Relaxed point defects in Zr2N2S (P-3m1)

Each is one defect in a periodic cell, named by the atoms that it adds and removes. Nearby atoms may have rearranged, and its site needn't be the most stable one. Unless it was free, the lattice is the bulk crystal's, which may come from another functional.

Zr in place of one N atom (N23S12Zr25, charge -1), loosely relaxed in r2SCAN+rVV10:
60
Lattice="7.2191 0 -6.4213 -3.6096 6.2519 -6.4213 3.6096 6.2519 6.4213" pbc="T T T"
N 5.425 5.015 -8.772
N 1.672 5.095 -8.777
Zr 3.625 8.347 -8.599
Zr 3.557 4.211 -8.349
Zr 5.882 6.994 -8.178
Zr 1.346 7.067 -8.147
S 3.59 6.356 -6.649
S 5.353 9.312 -6.603
S 1.794 3.143 -6.418
S 5.361 3.178 -6.434
S 7.201 12.436 -6.436
S -0.214 6.232 -6.282
Zr 7.221 2.085 -5.006
Zr 3.613 8.334 -4.592
Zr 3.638 2.118 -4.462
Zr -1.841 5.228 -4.45
Zr 1.788 5.193 -4.538
Zr -0.063 8.265 -4.455
Zr 7.208 8.339 -4.549
Zr 5.393 11.536 -4.459
Zr 5.5 5.182 -4.448
N 1.832 7.266 -4.17
N 5.402 7.292 -4.169
N 3.582 10.414 -4.16
N -0.007 4.142 -4.127
N 3.655 4.205 -4.127
N 7.152 10.451 -4.125
N 5.661 1.2 -3.795
N 7.262 3.904 -3.809
N -2.045 7.432 -3.801
N -0.006 2.086 -2.376
N 3.437 2.119 -2.362
N 1.892 5.16 -2.371
N 9.192 5.332 -2.364
N 3.61 8.317 -2.415
N 7.207 8.434 -2.376
N 1.753 11.423 -2.389
N 5.338 5.342 -2.341
N 0.162 8.335 -2.35
Zr 1.734 0.998 -1.955
Zr 0.069 4.159 -1.954
Zr 1.869 7.214 -1.957
Zr 8.984 7.38 -1.968
Zr 3.663 4.168 -1.927
Zr 5.437 7.374 -1.947
Zr 0 10.367 -1.923
Zr 3.518 10.359 -1.943
Zr 7.274 4.721 -1.759
S 5.522 3.098 -0.216
S 1.881 3.135 -0.016
S 3.625 6.24 0.01
S 1.783 9.361 -0.006
S 0.116 6.071 0.149
S 7.311 6.442 0.152
Zr 5.402 5.208 1.865
Zr 3.609 8.333 1.864
Zr 1.823 5.174 1.957
N 3.621 4.094 2.295
N 1.788 7.332 2.296
N 5.413 7.269 2.307

Zr in place of one N atom (N23S12Zr25, charge -3), loosely relaxed in r2SCAN+rVV10:
60
Lattice="7.2191 0 -6.4213 -3.6096 6.2519 -6.4213 3.6096 6.2519 6.4213" pbc="T T T"
N 5.082 7.415 -10.208
N 1.688 5.092 -8.785
N 5.411 4.997 -8.744
Zr 3.618 8.344 -8.625
Zr 3.558 4.195 -8.352
Zr 5.903 6.979 -8.201
Zr 1.335 7.06 -8.165
S 3.575 6.366 -6.665
S 5.346 9.305 -6.625
S 1.794 3.154 -6.432
S 5.344 3.178 -6.432
S -0.211 6.242 -6.275
Zr 7.224 2.088 -5.018
Zr 3.609 8.35 -4.608
Zr 3.641 2.14 -4.471
Zr 1.756 5.227 -4.515
Zr 7.221 8.283 -4.523
Zr 5.41 11.52 -4.471
Zr 5.57 5.201 -4.422
Zr -1.803 5.26 -4.421
Zr -0.097 8.204 -4.424
N 1.848 7.323 -4.178
N 5.381 7.334 -4.182
N 3.579 10.428 -4.165
N 0.029 4.115 -4.126
N 3.657 4.222 -4.134
N 7.167 10.434 -4.132
N 5.601 1.156 -3.837
N 7.218 3.806 -3.793
N 0.008 2.082 -2.359
N 3.445 2.136 -2.362
N 1.891 5.169 -2.366
N 3.61 8.331 -2.416
N 7.206 8.433 -2.375
N 1.777 11.436 -2.39
N 5.318 5.335 -2.317
N 9.213 5.323 -2.317
N 0.157 8.364 -2.297
Zr 1.751 1.004 -1.954
Zr 0.078 4.173 -1.971
Zr 1.853 7.232 -1.972
Zr 5.442 7.371 -1.972
Zr 8.984 7.363 -1.983
Zr 3.652 4.185 -1.939
Zr 0.02 10.383 -1.924
Zr 3.53 10.364 -1.947
Zr 7.271 4.753 -1.785
S 5.53 3.113 -0.239
S 1.89 3.141 -0.002
S 3.626 6.245 -0.001
S 1.805 9.357 -0.004
S 0.002 12.415 -0.012
S 0.111 6.063 0.145
S 7.306 6.445 0.146
Zr 5.374 5.193 1.87
Zr 3.631 8.329 1.866
Zr 1.744 5.184 1.989
N 3.606 4.087 2.316
N 1.858 7.33 2.285
N 5.425 7.261 2.307

Zr in place of one N atom (N23S12Zr25, charge +2, atomic moments summing to 0.8 μB), relaxed in r2SCAN+rVV10:
60
Lattice="7.2191 0 -6.4213 -3.6096 6.2519 -6.4213 3.6096 6.2519 6.4213" pbc="T T T"
N 5.441 5.038 -8.785
N 1.674 5.11 -8.772
Zr 3.621 8.327 -8.664
Zr 3.561 4.178 -8.34
Zr 1.336 7.046 -8.121
Zr 5.869 6.979 -8.134
S 3.586 6.365 -6.667
S 5.322 9.294 -6.664
S 7.191 12.416 -6.451
S 1.801 3.153 -6.424
S 5.347 3.189 -6.445
S -0.222 6.232 -6.29
Zr 7.222 2.08 -5.051
Zr 1.807 5.201 -4.556
Zr 3.604 8.331 -4.606
Zr 7.223 8.326 -4.559
Zr 3.651 2.128 -4.461
Zr -1.863 5.213 -4.47
Zr -0.071 8.287 -4.452
Zr 5.399 11.538 -4.46
Zr 5.506 5.176 -4.448
N 1.808 7.276 -4.164
N 5.403 7.309 -4.16
N 3.586 10.409 -4.167
N 0.011 4.176 -4.112
N 3.675 4.216 -4.101
N 7.139 10.434 -4.111
N 5.649 1.197 -3.812
N 7.251 3.884 -3.807
N -2.061 7.412 -3.805
N 0.007 2.098 -2.383
N 3.461 2.118 -2.356
N 1.854 5.183 -2.381
N 9.131 5.346 -2.354
N 3.599 8.327 -2.415
N 7.207 8.362 -2.386
N 1.776 11.441 -2.382
N 5.408 5.358 -2.337
N 0.148 8.297 -2.345
Zr 1.724 1.01 -1.946
Zr 0.075 4.132 -1.942
Zr 3.657 4.193 -1.913
Zr 1.888 7.241 -1.929
Zr 5.396 7.399 -1.926
Zr 9.041 7.4 -1.947
Zr 3.511 10.347 -1.93
Zr -0.001 10.376 -1.915
Zr 7.28 4.69 -1.689
S 5.521 3.082 -0.235
S 1.895 3.147 -0.022
S 3.632 6.238 -0.001
S 1.775 9.37 0.001
S 7.307 6.452 0.134
S 0.123 6.072 0.152
Zr 3.615 8.343 1.835
Zr 5.406 5.218 1.867
Zr 1.821 5.163 1.955
N 3.623 4.102 2.32
N 1.809 7.313 2.31
N 5.414 7.283 2.312

Zr in place of one N atom (N23S12Zr25, charge +4, atomic moments summing to 2.2 μB), loosely relaxed in r2SCAN+rVV10:
60
Lattice="7.2191 0 -6.4213 -3.6096 6.2519 -6.4213 3.6096 6.2519 6.4213" pbc="T T T"
N 1.663 5.141 -8.755
N 5.458 5.058 -8.772
Zr 3.61 8.335 -8.761
Zr 3.555 4.176 -8.327
Zr 5.854 6.977 -8.082
Zr 1.307 7.064 -8.079
S 3.579 6.385 -6.693
S 5.307 9.283 -6.697
S 1.811 3.161 -6.423
S 5.353 3.197 -6.442
S 7.185 12.411 -6.444
S -0.234 6.224 -6.293
Zr 7.224 2.082 -5.126
Zr 1.801 5.201 -4.553
Zr 3.611 8.332 -4.598
Zr 7.231 8.333 -4.552
Zr 3.642 2.141 -4.462
Zr -1.87 5.203 -4.466
Zr 5.506 5.179 -4.439
Zr -0.069 8.273 -4.438
Zr 5.395 11.552 -4.438
N 1.812 7.281 -4.167
N 5.418 7.308 -4.168
N 3.596 10.411 -4.168
N 0.006 4.171 -4.114
N 3.68 4.228 -4.096
N 7.128 10.445 -4.098
N 5.656 1.218 -3.797
N 7.254 3.87 -3.799
N -2.079 7.411 -3.8
N 0.001 2.086 -2.391
N 3.457 2.12 -2.352
N 1.84 5.192 -2.384
N 3.609 8.333 -2.414
N 7.217 8.372 -2.384
N 1.776 11.44 -2.385
N 9.129 5.324 -2.347
N 5.426 5.366 -2.331
N 0.129 8.247 -2.331
Zr 1.712 1.004 -1.958
Zr 0.076 4.105 -1.955
Zr 9.04 7.39 -1.954
Zr 3.647 4.209 -1.906
Zr 1.912 7.244 -1.919
Zr 5.401 7.411 -1.918
Zr 3.513 10.346 -1.921
Zr 0.016 10.364 -1.907
Zr 7.27 4.707 -1.657
S 5.545 3.078 -0.273
S 1.903 3.144 -0.02
S 3.636 6.225 0
S 1.766 9.369 0.001
S 0.136 6.068 0.126
S 7.312 6.464 0.128
Zr 3.611 8.335 1.821
Zr 5.411 5.217 1.868
Zr 1.841 5.155 1.959
N 3.631 4.077 2.329
N 1.801 7.292 2.307
N 5.416 7.285 2.307

Zr in place of one N atom (N23S12Zr25, charge +6, atomic moments summing to 0.7 μB), loosely relaxed in r2SCAN+rVV10:
60
Lattice="7.2191 0 -6.4213 -3.6096 6.2519 -6.4213 3.6096 6.2519 6.4213" pbc="T T T"
Zr 3.787 8.231 -9.081
N 5.474 5.113 -8.763
N 1.639 5.214 -8.737
Zr 3.534 4.216 -8.333
Zr 1.333 7.127 -8.025
Zr 5.899 6.935 -7.881
S 3.556 6.458 -6.761
S 5.25 9.25 -6.756
S 5.291 3.26 -6.461
S 1.82 3.18 -6.423
S 7.169 12.409 -6.443
S -0.221 6.217 -6.32
Zr 7.126 2.134 -5.361
Zr 3.616 8.343 -4.585
Zr 3.624 2.161 -4.451
Zr -1.865 5.192 -4.473
Zr 1.804 5.192 -4.548
Zr 7.238 8.348 -4.518
Zr 5.52 5.18 -4.383
Zr -0.051 8.252 -4.431
Zr 5.382 11.584 -4.411
N 1.824 7.277 -4.161
N 5.429 7.303 -4.174
N 3.609 10.429 -4.166
N 0 4.159 -4.129
N 3.691 4.25 -4.09
N 7.11 10.477 -4.092
N -2.083 7.391 -3.868
N 5.691 1.28 -3.799
N 7.259 3.813 -3.781
N -0.009 2.07 -2.381
N 1.843 5.184 -2.38
N 3.622 8.346 -2.408
N 7.217 8.403 -2.375
N 1.755 11.427 -2.377
N 3.474 2.12 -2.345
N 9.091 5.296 -2.312
N 5.468 5.355 -2.299
N 0.086 8.179 -2.311
Zr 1.713 0.993 -1.974
Zr 0.082 4.098 -2.001
Zr 9.023 7.379 -1.973
Zr 3.652 4.22 -1.888
Zr 1.933 7.242 -1.928
Zr 5.406 7.423 -1.901
Zr 0.01 10.336 -1.89
Zr 3.512 10.361 -1.911
Zr 7.264 4.656 -1.575
S 5.507 3.1 -0.209
S 1.902 3.133 -0.014
S 3.634 6.219 0.007
S 1.742 9.362 0.007
S 7.306 6.475 0.111
S 0.19 6.023 0.155
Zr 3.606 8.315 1.814
Zr 5.399 5.202 1.877
Zr 1.854 5.128 2.003
N 1.79 7.269 2.312
N 5.42 7.282 2.303
N 3.621 4.044 2.358

Zr in place of one N atom (N23S12Zr25, charge -2, atomic moments summing to 0.7 μB), loosely relaxed in r2SCAN+rVV10:
60
Lattice="7.2191 0 -6.4213 -3.6096 6.2519 -6.4213 3.6096 6.2519 6.4213" pbc="T T T"
N 5.417 5.004 -8.759
N 1.68 5.095 -8.783
Zr 3.62 8.343 -8.61
Zr 3.557 4.204 -8.348
Zr 5.892 6.985 -8.192
Zr 1.348 7.066 -8.154
S 3.586 6.358 -6.654
S 5.351 9.31 -6.614
S 1.795 3.149 -6.425
S 5.353 3.18 -6.434
S -0.209 6.237 -6.281
Zr 7.22 2.085 -5.013
Zr 3.609 8.345 -4.601
Zr 3.639 2.13 -4.47
Zr 1.775 5.209 -4.526
Zr 7.213 8.312 -4.536
Zr 5.402 11.528 -4.467
Zr -1.817 5.246 -4.436
Zr 5.543 5.195 -4.432
Zr -0.083 8.231 -4.437
N 1.843 7.294 -4.174
N 5.389 7.317 -4.175
N 3.579 10.423 -4.163
N 0.014 4.126 -4.127
N 3.66 4.215 -4.129
N 7.162 10.445 -4.129
N 5.632 1.176 -3.817
N 7.239 3.841 -3.8
N -2.096 7.426 -3.795
N 0.002 2.084 -2.37
N 3.445 2.125 -2.364
N 1.892 5.164 -2.369
N 3.61 8.325 -2.416
N 7.207 8.436 -2.376
N 1.764 11.43 -2.39
N 5.323 5.338 -2.326
N 9.202 5.326 -2.339
N 0.159 8.351 -2.322
Zr 1.744 1.002 -1.954
Zr 0.075 4.166 -1.963
Zr 1.861 7.223 -1.965
Zr 5.44 7.373 -1.96
Zr 8.984 7.371 -1.976
Zr 3.656 4.175 -1.93
Zr 0.01 10.376 -1.922
Zr 3.524 10.363 -1.946
Zr 7.269 4.737 -1.775
S 5.523 3.106 -0.225
S 1.883 3.136 -0.01
S 3.62 6.241 0.007
S 1.795 9.36 -0.004
S -0.007 12.424 -0.015
S 0.111 6.068 0.146
S 7.308 6.443 0.148
Zr 5.383 5.199 1.868
Zr 3.623 8.329 1.863
Zr 1.777 5.181 1.975
N 3.608 4.088 2.307
N 1.825 7.337 2.29
N 5.422 7.264 2.307

Zr in place of one S atom (N24S11Zr25, charge +2, atomic moments summing to 2.5 μB), relaxed in r2SCAN+rVV10:
60
Lattice="7.2191 0 -6.4213 -3.6096 6.2519 -6.4213 3.6096 6.2519 6.4213" pbc="T T T"
N 1.747 5.201 -8.714
N 3.62 8.373 -8.74
N 5.472 5.195 -8.574
Zr 3.579 4.209 -8.266
Zr 1.815 7.316 -8.303
Zr 5.396 7.312 -8.244
S 1.802 3.14 -6.413
S 5.418 3.082 -6.407
S -0.215 6.176 -6.379
S 3.582 6.282 -6.411
S 7.217 6.295 -6.4
S 1.822 9.375 -6.433
S 5.525 9.569 -6.445
Zr -0.003 8.247 -4.612
Zr 3.635 2.096 -4.534
Zr 7.226 2.099 -4.491
Zr 1.855 5.169 -4.496
Zr 5.413 5.247 -4.539
Zr 3.58 8.356 -4.515
Zr 7.223 8.404 -4.544
Zr 5.303 11.512 -4.438
Zr -1.598 5.205 -4.179
N 7.278 10.608 -4.183
N 5.441 1.048 -4.062
N 3.641 4.167 -4.07
N 7.187 4.183 -4.101
N 1.808 7.255 -4.104
N 5.413 7.36 -4.106
N 0.121 4.083 -3.951
N -1.829 7.274 -4.025
N 3.484 10.45 -4.024
N 8.965 5.247 -2.433
N 5.409 5.274 -2.361
N -0.009 8.227 -2.415
N 3.589 8.349 -2.358
N 7.197 8.445 -2.386
N -0.014 2.02 -2.305
N 3.655 2.099 -2.348
N 1.843 5.195 -2.301
Zr -0.178 10.271 -2.239
N 1.582 11.446 -2.203
Zr 1.817 1.093 -1.945
Zr 3.645 4.179 -1.88
Zr 7.182 4.214 -1.914
Zr 1.806 7.266 -1.905
Zr 5.408 7.348 -1.918
Zr 8.978 7.314 -1.929
Zr 3.527 10.405 -1.864
Zr 0.078 4.099 -1.768
S 1.792 3.054 -0.007
S 3.621 6.267 -0.003
S 7.234 6.268 -0.013
S 1.883 9.258 0.025
Zr 0.551 11.483 0.019
Zr 1.729 5.265 1.806
Zr 5.352 5.223 1.853
Zr 3.624 8.307 1.908
N 3.538 4.114 2.157
N 1.772 7.332 2.339
N 5.446 7.266 2.337

Zr in place of one S atom (N24S11Zr25, charge +4, atomic moments summing to 1.3 μB), loosely relaxed in r2SCAN+rVV10:
60
Lattice="7.2191 0 -6.4213 -3.6096 6.2519 -6.4213 3.6096 6.2519 6.4213" pbc="T T T"
N 3.662 8.403 -8.753
N 5.418 5.135 -8.737
N 1.742 5.245 -8.546
Zr 5.391 7.241 -8.341
Zr 3.588 4.216 -8.207
Zr 1.853 7.399 -8.202
Zr 6.606 11.265 -6.487
S 5.46 3.115 -6.394
S -0.092 6.202 -6.406
S 3.647 6.26 -6.401
S 5.276 9.227 -6.372
Zr -0.032 8.193 -4.692
Zr 3.68 2.161 -4.507
Zr 7.231 2.154 -4.474
Zr 1.85 5.171 -4.526
Zr 5.472 5.263 -4.492
Zr 3.559 8.33 -4.474
Zr 7.17 8.38 -4.527
Zr -1.713 5.158 -4.407
N 7.099 10.624 -4.264
N -1.896 7.207 -4.15
N 3.685 4.216 -4.053
N 1.79 7.237 -4.118
Zr 5.22 11.573 -4.133
N 5.458 1.115 -3.976
N 0.054 4.089 -4.041
N 7.338 4.267 -4.022
N 5.402 7.337 -4.037
N 3.506 10.411 -3.967
N -0.046 8.175 -2.493
N 7.195 8.466 -2.382
Zr 0.151 10.214 -2.366
N 0.032 2.012 -2.314
N 3.666 2.142 -2.317
N 1.826 5.172 -2.337
N 5.494 5.263 -2.303
N 3.545 8.327 -2.295
N 1.752 11.513 -2.338
N 9.311 5.233 -2.149
Zr 1.889 1.082 -1.957
Zr 8.999 7.409 -1.969
Zr 0.043 4.124 -1.853
Zr 3.665 4.205 -1.871
Zr 7.282 4.214 -1.874
Zr 1.771 7.216 -1.924
Zr 5.398 7.345 -1.891
Zr 3.534 10.388 -1.78
S 1.773 3.082 -0.014
S 5.477 3.161 -0.015
S 7.507 6.224 0.029
S 0.009 6.282 0
S 3.634 6.316 -0.009
S 5.42 9.353 0.027
S 1.568 9.549 -0.031
Zr 1.837 5.256 1.789
Zr 5.456 5.259 1.794
Zr 3.661 8.303 1.911
N 3.644 4.109 2.077
N 1.774 7.317 2.332
N 5.504 7.313 2.32

Zr in place of one S atom (N24S11Zr25, charge +6), loosely relaxed in r2SCAN+rVV10:
60
Lattice="7.2191 0 -6.4213 -3.6096 6.2519 -6.4213 3.6096 6.2519 6.4213" pbc="T T T"
N 1.777 5.175 -8.74
N 3.649 8.445 -8.737
N 5.456 5.209 -8.462
Zr 1.877 7.327 -8.33
Zr 5.391 7.375 -8.198
Zr 3.539 4.209 -8.074
S 5.624 9.678 -6.493
S 1.756 3.138 -6.397
S 5.437 3.077 -6.388
S -0.313 6.093 -6.386
S 3.557 6.329 -6.396
S 7.21 6.369 -6.413
Zr -0.012 8.232 -4.666
Zr 3.678 2.095 -4.554
Zr 7.17 8.432 -4.569
Zr 1.846 5.13 -4.481
Zr 5.402 5.28 -4.546
Zr 3.53 8.353 -4.535
Zr 7.246 2.194 -4.444
N 7.328 10.732 -4.446
Zr 5.287 11.5 -4.427
N 5.517 1.021 -4.109
N 3.649 4.158 -4.076
N 7.209 4.264 -4.1
N 1.767 7.22 -4.132
N -1.867 7.256 -4.067
N 5.387 7.403 -4.129
Zr -1.599 5.226 -3.974
N 3.45 10.487 -4.028
N 0.093 4.052 -3.895
N -0.047 8.254 -2.472
N 3.716 2.082 -2.369
N 5.4 5.314 -2.371
N 8.978 5.345 -2.436
N 3.545 8.351 -2.391
N 7.15 8.552 -2.423
Zr -0.249 10.306 -2.393
N 1.84 5.169 -2.292
N 0.022 1.946 -2.242
N 1.462 11.438 -2.071
Zr 1.904 1.105 -1.993
Zr 1.768 7.239 -1.963
Zr 8.919 7.398 -1.99
Zr 3.664 4.187 -1.889
Zr 7.179 4.293 -1.909
Zr 5.375 7.38 -1.94
Zr 3.548 10.382 -1.904
Zr 0.113 4.064 -1.702
S 1.802 3.007 -0.017
S 5.442 3.121 -0.036
S 3.603 6.318 -0.026
S 7.264 6.304 -0.029
S 1.957 9.171 0.001
Zr 0.86 11.239 0.004
Zr 5.358 5.231 1.711
Zr 1.709 5.355 1.748
Zr 3.655 8.288 1.957
N 3.517 4.14 2.068
N 5.487 7.231 2.342
N 1.745 7.416 2.32

Zr in place of one S atom (N24S11Zr25, charge -2), loosely relaxed in r2SCAN+rVV10:
60
Lattice="7.2191 0 -6.4213 -3.6096 6.2519 -6.4213 3.6096 6.2519 6.4213" pbc="T T T"
N 3.589 8.299 -8.755
N 1.791 5.209 -8.723
N 5.43 5.256 -8.574
Zr 3.611 4.191 -8.358
Zr 1.77 7.3 -8.316
Zr 5.423 7.356 -8.24
S 5.473 9.521 -6.46
S 1.824 3.138 -6.42
S 5.38 3.089 -6.43
S -0.152 6.236 -6.366
S 3.575 6.273 -6.397
S 7.222 6.273 -6.397
S 1.805 9.369 -6.431
Zr 7.227 1.997 -4.572
Zr 5.389 5.219 -4.562
Zr 3.59 2.088 -4.515
Zr 1.841 5.204 -4.5
Zr 0.033 8.332 -4.532
Zr 3.631 8.363 -4.515
Zr 7.272 8.392 -4.52
Zr 5.338 11.531 -4.497
Zr -1.596 5.335 -4.24
N 7.317 10.551 -4.217
N 5.384 1.066 -4.067
N 7.116 4.109 -4.147
N 3.611 4.161 -4.076
N 1.831 7.291 -4.089
N 5.448 7.321 -4.114
N 0.115 4.133 -3.986
N -1.751 7.403 -3.96
N 3.519 10.41 -4.037
N 8.805 5.222 -2.477
N 5.381 5.248 -2.375
N 3.637 8.349 -2.358
N 7.231 8.37 -2.381
N -0.037 2.097 -2.299
N 3.603 2.108 -2.342
N 1.838 5.21 -2.311
N 0.058 8.299 -2.34
Zr -0.26 10.356 -2.158
N 1.65 11.408 -2.177
Zr 7.123 4.141 -1.971
Zr 1.756 1.093 -1.886
Zr 3.613 4.174 -1.877
Zr 9.046 7.237 -1.852
Zr 1.838 7.294 -1.893
Zr 5.439 7.328 -1.929
Zr 3.551 10.423 -1.887
Zr 0.036 4.147 -1.813
S 1.781 3.082 -0.005
S 3.641 6.25 -0.024
S 7.196 6.247 0.011
S 1.957 9.178 0.035
Zr 0.621 11.374 0.009
Zr 1.693 5.226 1.817
Zr 5.365 5.233 1.93
Zr 3.603 8.338 1.928
N 3.552 4.208 2.173
N 1.818 7.278 2.352
N 5.39 7.284 2.366

Zr in place of one S atom (N24S11Zr25, charge -4), loosely relaxed in r2SCAN+rVV10:
60
Lattice="7.2191 0 -6.4213 -3.6096 6.2519 -6.4213 3.6096 6.2519 6.4213" pbc="T T T"
N 1.8 5.177 -8.719
N 3.54 8.284 -8.749
N 5.435 5.261 -8.58
Zr 3.629 4.198 -8.386
Zr 1.738 7.268 -8.331
Zr 5.417 7.39 -8.265
S 1.829 3.138 -6.426
S 5.382 3.103 -6.432
S -0.141 6.234 -6.372
S 3.579 6.27 -6.395
S 7.224 6.273 -6.404
S 1.806 9.366 -6.432
S 5.458 9.511 -6.448
Zr 7.219 1.989 -4.567
Zr 5.389 5.205 -4.55
Zr 3.583 2.08 -4.503
Zr 1.83 5.219 -4.504
Zr 0.028 8.327 -4.512
Zr 3.653 8.371 -4.51
Zr 7.26 8.39 -4.517
Zr 5.315 11.51 -4.482
Zr -1.585 5.326 -4.245
N 7.331 10.55 -4.227
N 5.382 1.067 -4.076
N 7.119 4.106 -4.15
N 3.606 4.163 -4.078
N 1.856 7.31 -4.099
N 5.464 7.287 -4.115
N 0.132 4.118 -3.994
N -1.764 7.393 -3.992
N 3.502 10.414 -4.048
N 8.797 5.27 -2.462
N 5.398 5.239 -2.37
N 3.65 8.347 -2.357
N 7.242 8.361 -2.376
N -0.025 2.104 -2.299
N 3.598 2.139 -2.335
N 1.846 5.21 -2.309
N 0.077 8.28 -2.334
Zr -0.307 10.332 -2.157
N 1.596 11.419 -2.174
Zr 7.155 4.113 -1.971
Zr 1.766 1.087 -1.88
Zr 3.628 4.181 -1.888
Zr 1.853 7.299 -1.915
Zr 5.452 7.327 -1.936
Zr 3.549 10.447 -1.892
Zr 0.049 4.161 -1.822
Zr 9.056 7.257 -1.836
S 1.781 3.091 -0.006
S 3.645 6.249 -0.021
S 7.194 6.248 0.02
S 1.965 9.181 0.027
Zr 0.616 11.361 0.02
Zr 1.691 5.223 1.83
Zr 3.598 8.335 1.934
Zr 5.352 5.24 1.983
N 3.546 4.212 2.173
N 1.812 7.291 2.348
N 5.386 7.311 2.36

Zr in place of one S atom (N24S11Zr25, charge +3, atomic moments summing to 0.4 μB), loosely relaxed in r2SCAN+rVV10:
60
Lattice="7.2191 0 -6.4213 -3.6096 6.2519 -6.4213 3.6096 6.2519 6.4213" pbc="T T T"
N 3.656 8.401 -8.751
N 5.421 5.146 -8.747
N 1.736 5.246 -8.517
Zr 5.392 7.239 -8.346
Zr 3.576 4.224 -8.247
Zr 1.852 7.395 -8.193
S 1.819 3.099 -6.395
S 5.455 3.118 -6.4
S -0.088 6.21 -6.399
S 3.655 6.257 -6.399
S 5.298 9.202 -6.406
Zr 6.525 11.286 -6.439
Zr -0.026 8.211 -4.676
Zr 3.668 2.156 -4.502
Zr 7.234 2.155 -4.482
Zr 1.849 5.173 -4.533
Zr 5.478 5.257 -4.497
Zr 3.568 8.316 -4.476
Zr 7.179 8.39 -4.526
Zr -1.725 5.165 -4.427
N 7.082 10.626 -4.238
N 0.054 4.105 -4.051
N -1.887 7.218 -4.145
N 1.798 7.236 -4.114
Zr 5.18 11.578 -4.133
N 5.456 1.122 -3.975
N 3.684 4.212 -4.05
N 7.328 4.253 -4.027
N 5.411 7.332 -4.04
N 3.499 10.378 -3.972
N -0.037 8.166 -2.491
N 7.192 8.456 -2.382
N 1.783 11.506 -2.366
N 0.034 2.036 -2.341
N 3.66 2.135 -2.311
N 1.832 5.173 -2.343
N 5.493 5.257 -2.306
N 3.557 8.316 -2.291
Zr 0.167 10.213 -2.309
N 9.289 5.241 -2.192
Zr 9.01 7.406 -1.981
Zr 1.87 1.071 -1.941
Zr 0.039 4.132 -1.865
Zr 3.665 4.2 -1.867
Zr 7.298 4.22 -1.88
Zr 1.779 7.216 -1.918
Zr 5.408 7.337 -1.887
Zr 3.537 10.381 -1.774
S 1.779 3.091 -0.015
S 5.488 3.16 -0.016
S 7.529 6.22 0.032
S 0.012 6.28 0.001
S 3.636 6.305 -0.009
S 1.558 9.572 -0.032
Zr 5.441 5.245 1.804
Zr 1.859 5.252 1.841
Zr 3.665 8.312 1.895
N 3.639 4.112 2.084
N 1.783 7.34 2.316
N 5.498 7.308 2.32

Zr in place of one S atom (N24S11Zr25, charge +1, atomic moments summing to 1.7 μB), loosely relaxed in r2SCAN+rVV10:
60
Lattice="7.2191 0 -6.4213 -3.6096 6.2519 -6.4213 3.6096 6.2519 6.4213" pbc="T T T"
N 1.753 5.208 -8.718
N 3.61 8.36 -8.737
N 5.46 5.21 -8.558
Zr 3.597 4.211 -8.299
Zr 1.806 7.31 -8.302
Zr 5.404 7.32 -8.236
S 1.807 3.14 -6.416
S 5.414 3.074 -6.409
S -0.204 6.188 -6.373
S 3.576 6.28 -6.405
S 7.218 6.293 -6.397
S 1.818 9.375 -6.432
S 5.519 9.564 -6.446
Zr 0.007 8.276 -4.591
Zr 3.626 2.09 -4.53
Zr 7.227 2.083 -4.497
Zr 1.851 5.176 -4.497
Zr 5.404 5.241 -4.544
Zr 3.59 8.355 -4.518
Zr 7.235 8.406 -4.534
Zr 5.319 11.507 -4.45
Zr -1.582 5.255 -4.199
N 7.287 10.593 -4.178
N 5.431 1.049 -4.063
N 3.633 4.162 -4.07
N 7.165 4.165 -4.114
N 1.814 7.262 -4.101
N 5.421 7.353 -4.106
N 0.124 4.088 -3.956
N -1.808 7.323 -4
N 3.499 10.439 -4.033
N 8.911 5.241 -2.459
N 5.396 5.27 -2.366
N 0.009 8.241 -2.393
N 3.602 8.349 -2.36
N 7.21 8.425 -2.383
N -0.019 2.029 -2.303
N 3.646 2.096 -2.345
N 1.839 5.2 -2.302
Zr -0.218 10.294 -2.21
N 1.603 11.435 -2.21
Zr 1.804 1.083 -1.934
Zr 3.633 4.176 -1.88
Zr 7.162 4.201 -1.925
Zr 1.813 7.273 -1.903
Zr 5.414 7.345 -1.919
Zr 8.988 7.291 -1.922
Zr 3.533 10.412 -1.874
Zr 0.064 4.106 -1.78
S 1.788 3.057 -0.009
S 3.626 6.269 -0.009
S 7.228 6.26 -0.015
S 1.902 9.244 0.025
Zr 0.573 11.446 0.015
Zr 1.72 5.256 1.8
Zr 5.346 5.216 1.88
Zr 3.624 8.312 1.911
N 3.54 4.141 2.15
N 1.781 7.322 2.337
N 5.437 7.27 2.341
